Relaxed structures: In0.25Ga0.75As/Al0.5Ga0.5As on GaAs(001)

Each layer is strained to the substrate's lattice, and an alloy is one quasirandom cell.

A superlattice of the two layers (Al12As48Ga29In7), relaxed in r2SCAN:
96
Lattice="7.9917 0 0 0 7.9917 0 0 0 34.5816" pbc="T T T"
Ga 4.049 0.002 0.737
In 7.945 0.005 0.723
Ga 4.037 3.993 0.736
Ga 7.943 3.994 0.716
As 1.987 3.997 2.045
As 2.093 0.001 2.135
As 5.994 3.986 2.234
As 5.909 0.012 2.321
In 2.007 2.023 3.708
Ga 5.976 2.016 3.729
In 2.006 5.97 3.708
Ga 5.977 5.977 3.684
As 7.901 1.999 5.233
As 4.102 5.981 5.217
As 7.88 5.993 5.198
As 4.079 2.01 5.253
Ga 4.043 4.012 6.629
Ga 7.937 4.012 6.63
Ga 4.045 7.975 6.629
Ga 7.939 7.976 6.629
As 2.007 4.082 7.959
As 1.998 7.903 7.978
As 5.992 0.002 8.111
As 5.977 3.997 8.093
In 2.021 2.008 9.506
Ga 5.977 2.012 9.507
Ga 2.02 5.979 9.486
Ga 5.982 5.983 9.501
As 7.986 5.912 10.868
As 4.108 1.992 11.049
As 7.886 2.086 10.966
As 4.017 5.997 10.954
Ga 4.048 4.017 12.413
Ga 7.931 4.024 12.407
Ga 4.063 7.969 12.43
In 7.934 7.967 12.435
As 1.991 4.001 13.712
As 2.101 7.99 13.818
As 5.988 4.026 13.934
As 5.902 7.974 14.04
In 2.012 2.032 15.381
Ga 5.97 2.029 15.393
In 2.014 5.963 15.387
Ga 5.971 5.972 15.436
As 4.083 2.024 16.93
As 7.896 2.002 16.891
As 4.074 5.97 16.949
As 7.907 5.992 16.908
Ga 4.034 0.004 18.316
Al 7.961 0.004 18.301
Ga 7.954 3.994 18.312
Ga 4.03 3.993 18.359
As 1.996 0.004 19.69
As 1.986 3.991 19.708
As 6.003 0.005 19.762
As 6.004 3.989 19.782
Al 1.995 1.994 21.124
Al 1.995 5.996 21.114
Al 5.995 1.993 21.18
Ga 5.994 5.996 21.165
As 0.013 1.994 22.563
As 3.982 1.994 22.559
As 0.014 5.997 22.557
As 3.981 5.996 22.553
Al 0.005 3.998 23.966
Ga 3.992 3.998 23.973
Al 0.004 7.988 23.971
Al 3.99 7.989 23.975
As 1.995 3.994 25.386
As 5.997 3.996 25.379
As 1.994 7.99 25.382
As 5.996 7.99 25.375
Al 1.993 1.994 26.791
Ga 5.995 1.995 26.797
Ga 1.995 5.994 26.794
Ga 5.996 5.995 26.795
As 0.005 1.993 28.213
As 3.99 1.985 28.193
As 0.003 5.996 28.213
As 3.993 6.004 28.195
Ga 0.006 3.997 29.622
Ga 3.991 3.996 29.575
Al 0.007 7.99 29.632
Ga 3.993 7.99 29.625
As 2.026 3.996 31.024
As 5.969 3.991 30.99
As 5.994 7.99 31.03
As 2.001 7.99 31.064
Al 5.972 2.013 32.417
Ga 5.972 5.972 32.412
Al 2.025 2.015 32.459
Al 2.024 5.975 32.461
As 7.971 2.093 33.784
As 7.97 5.903 33.794
As 4.024 1.999 33.888
As 4.026 5.992 33.893
